Relaxed structures: Fm-3m BaF2(110) on F-43m TbNiSb(110)

1 cell of BaF2(110) on 1 of TbNiSb(110), with [1-10] along [1-10]; the film is strained by +2.6% and +2.6% in the plane and −2.2% along its normal. The learned potential PET-MAD placed the film on the substrate, for up to three pairs of terminations. DFT then relaxed up to 6 Å on each side of the interface, with the rest of the substrate held and the rest of the film rigid, and the same atoms of each slab alone.

The interface (9 Ba, 18 F, 10 Ni, 10 Sb and 10 Tb atoms), relaxed in r2SCAN+rVV10:
57
Lattice="4.466 0 0 0 6.3159 0 0 0 53.76" pbc="T T F"
Sb 2.233 0.065 6.902
Tb 2.23 3.202 6.963
Ni 4.463 1.513 7.153
Sb 4.464 3.17 9.187
Ni 2.233 4.714 9.204
Tb 0.001 6.309 9.21
Sb 2.233 0 11.436
Ni 0 1.579 11.436
Tb 2.233 3.158 11.436
Tb 0 0 13.669
Sb 0 3.158 13.669
Ni 2.233 4.737 13.669
Sb 2.233 0 15.902
Ni 0 1.579 15.902
Tb 2.233 3.158 15.902
Tb 0 0 18.135
Sb 0 3.158 18.135
Ni 2.233 4.737 18.135
Sb 2.233 0 20.368
Ni 0 1.579 20.368
Tb 2.233 3.158 20.368
Tb 4.465 0.004 22.62
Sb 4.465 3.165 22.581
Ni 2.232 4.758 22.573
Ni 4.465 1.555 24.823
Tb 2.232 3.187 24.789
Sb 2.232 0.067 24.881
Ni 2.231 4.735 26.846
Sb 4.464 3.254 27
Tb 4.464 0.029 27.214
F 4.463 0.439 29.369
Ba 2.227 2.468 29.858
F 4.459 3.325 30.589
F 2.226 0.846 31.83
Ba 4.459 5.582 31.899
F 2.226 4.173 31.951
F 4.457 0.923 33.995
Ba 2.225 2.487 34.004
F 4.458 4.025 34.045
F 2.223 0.886 36.143
F 2.226 4.096 36.144
Ba 4.457 5.649 36.144
F 4.459 0.938 38.271
Ba 2.224 2.491 38.271
F 4.456 4.044 38.27
F 2.223 0.886 40.398
F 2.226 4.096 40.398
Ba 4.457 5.649 40.398
F 4.458 0.932 42.548
Ba 2.222 2.491 42.515
F 4.457 4.048 42.547
F 2.223 0.898 44.669
F 2.225 4.085 44.667
Ba 4.455 5.649 44.76
Ba 2.221 2.49 46.667
F 4.458 3.914 46.739
F 4.46 1.054 46.756

The strained slab of Fm-3m BaF2(110) alone (9 Ba and 18 F atoms), relaxed in r2SCAN+rVV10:
27
Lattice="4.466 0 0 0 6.3159 0 0 0 30.24" pbc="T T F"
F 4.456 1.07 6.629
Ba 2.214 2.512 6.734
F 4.449 3.913 6.676
Ba 4.448 5.67 8.632
F 2.215 0.918 8.729
F 2.217 4.112 8.729
F 4.451 0.959 10.849
F 4.449 4.074 10.849
Ba 2.215 2.517 10.883
F 2.216 0.912 12.998
F 2.219 4.122 12.998
Ba 4.451 5.675 12.998
F 4.452 0.964 15.126
Ba 2.218 2.517 15.126
F 4.449 4.07 15.125
F 2.216 0.912 17.253
F 2.219 4.122 17.253
Ba 4.451 5.675 17.253
F 4.451 0.959 19.403
Ba 2.216 2.517 19.37
F 4.45 4.075 19.402
F 2.216 0.925 21.524
F 2.219 4.111 21.522
Ba 4.448 5.676 21.615
Ba 2.215 2.517 23.522
F 4.453 1.081 23.611
F 4.451 3.941 23.593
